Relaxed surfaces of NaZnGe (Imm2)

Miller indices refer to the conventional cell with roughly a = 4.5 Å, b = 7.0 Å, c = 7.7 Å. A slab's termination, or an adsorbate's site, needn't be the most stable one. Unless it was free, the lattice is the bulk crystal's, which may come from another functional.

A (010) slab (6 Ge, 6 Na and 6 Zn atoms), relaxed in RPBE with the first 8 atoms held:
18
Lattice="4.5205 0 0 0 7.8182 0 0 0 25.6989" pbc="T T F"
Na 2.26 3.919 11.036
Na 0 7.108 11.036
Ge 0 2.236 12.398
Zn 2.26 0.898 12.565
Zn 0 4.807 13.134
Ge 2.26 6.145 13.301
Na 0 0.01 14.663
Na 2.26 3.199 14.663
Na 0 7.63 7.422
Ge 2.26 6.175 8.85
Zn 0 4.838 8.924
Zn 2.26 0.9 9.409
Ge 0 2.273 9.666
Ge 2.26 6.095 16.07
Zn 0 4.673 16.377
Zn 2.26 1.021 16.737
Ge 0 2.188 16.9
Na 0 7.235 18.123

A (010) slab (6 Ge, 6 Na and 6 Zn atoms), relaxed in RPBE with the first 9 atoms held:
18
Lattice="4.5205 0 0 0 7.8182 0 0 0 25.6989" pbc="T T F"
Na 0 7.63 6.172
Ge 2.26 6.175 7.6
Zn 0 4.838 7.674
Zn 2.26 0.9 8.159
Ge 0 2.273 8.416
Na 2.26 3.919 9.786
Na 0 7.108 9.786
Ge 0 2.236 11.148
Zn 2.26 0.898 11.315
Zn 0 4.795 12.022
Ge 2.26 6.122 12.314
Na 0 0.074 13.524
Na 2.26 3.15 13.582
Ge 2.26 6.094 15.011
Zn 0 4.664 15.31
Zn 2.26 1.017 15.657
Ge 0 2.181 15.813
Na 0 7.237 17.027

A (010) slab (6 Ge, 6 Na and 6 Zn atoms), relaxed in RPBE with the first 9 atoms held:
18
Lattice="4.5205 0 0 0 7.8182 0 0 0 25.6989" pbc="T T F"
Na 0 7.235 6.325
Ge 0 2.188 7.549
Zn 2.26 1.021 7.711
Zn 0 4.673 8.072
Ge 2.26 6.095 8.379
Na 0 0.01 9.786
Na 2.26 3.199 9.786
Ge 2.26 6.145 11.148
Zn 0 4.807 11.315
Zn 2.26 0.911 11.993
Ge 0 2.255 12.264
Na 2.26 4.019 13.6
Na 0 7.103 13.561
Ge 0 2.324 14.95
Zn 2.26 0.946 15.188
Zn 0 4.89 15.709
Ge 2.26 6.228 15.775
Na 0 7.692 17.181

A (010) slab with H added as an adsorbate (12 Ge, 1 H, 12 Na and 12 Zn atoms), relaxed in RPBE with the first 18 atoms held:
37
Lattice="4.5205 7.8182 0 -4.5205 7.8182 0 0 0 25.6989" pbc="T T F"
Na 0 7.63 6.172
Na 0 15.448 6.172
Ge -2.26 6.175 7.6
Ge 2.26 6.175 7.6
Zn 0 4.838 7.674
Zn 0 12.657 7.674
Zn -2.26 8.718 8.159
Zn 2.26 8.718 8.159
Ge 0 2.273 8.416
Ge 0 10.092 8.416
Na -2.26 3.919 9.786
Na 2.26 3.919 9.786
Na 0 7.108 9.786
Na 0 14.926 9.786
Ge 0 2.236 11.148
Ge 0 10.054 11.148
Zn -2.26 8.716 11.315
Zn 2.26 8.716 11.315
Zn 0 4.786 11.97
Zn 0 12.609 11.963
Ge -2.258 6.123 12.271
Ge 2.258 6.123 12.271
Na 0 7.846 13.465
Na -2.196 10.979 13.549
Na 2.196 10.979 13.549
Na 0 15.605 13.488
Ge -2.265 6.04 15.007
Ge 2.265 6.04 15.007
Zn 0 4.702 15.179
Zn 0 12.419 15.342
Ge 0 2.149 15.641
Zn -2.208 8.727 15.552
Zn 2.208 8.727 15.552
Ge 0 9.93 15.783
Na 0 15.017 16.944
Na 0 7.192 17.016
H 0 2.295 17.235

A (010) slab with H added as an adsorbate (12 Ge, 1 H, 12 Na and 12 Zn atoms), relaxed in RPBE with the first 18 atoms held:
37
Lattice="4.5205 7.8182 0 -4.5205 7.8182 0 0 0 25.6989" pbc="T T F"
Na 0 7.235 6.325
Na 0 15.054 6.325
Ge 0 2.188 7.549
Ge 0 10.006 7.549
Zn -2.26 8.839 7.711
Zn 2.26 8.839 7.711
Zn 0 4.673 8.072
Zn 0 12.491 8.072
Ge -2.26 6.095 8.379
Ge 2.26 6.095 8.379
Na 0 0.01 9.786
Na 0 7.828 9.786
Na -2.26 11.017 9.786
Na 2.26 11.017 9.786
Ge -2.26 6.145 11.148
Ge 2.26 6.145 11.148
Zn 0 4.807 11.315
Zn 0 12.625 11.315
Zn -2.26 8.727 11.927
Zn 2.26 8.72 11.935
Ge -0.007 2.234 12.217
Ge 0.007 10.052 12.217
Na -2.26 3.991 13.529
Na -0.065 7.13 13.52
Na 0.065 14.948 13.52
Na 2.26 3.917 13.555
Ge 0.001 2.314 14.932
Ge -0.001 10.132 14.932
Zn 2.26 8.851 15.121
Zn -2.26 8.778 15.187
Zn -0.075 4.834 15.656
Ge 2.26 6.195 15.72
Zn 0.075 12.652 15.656
Ge -2.26 6.21 15.755
Na -0.039 7.699 17.082
Na 0.039 15.517 17.082
H 2.26 6.539 17.329
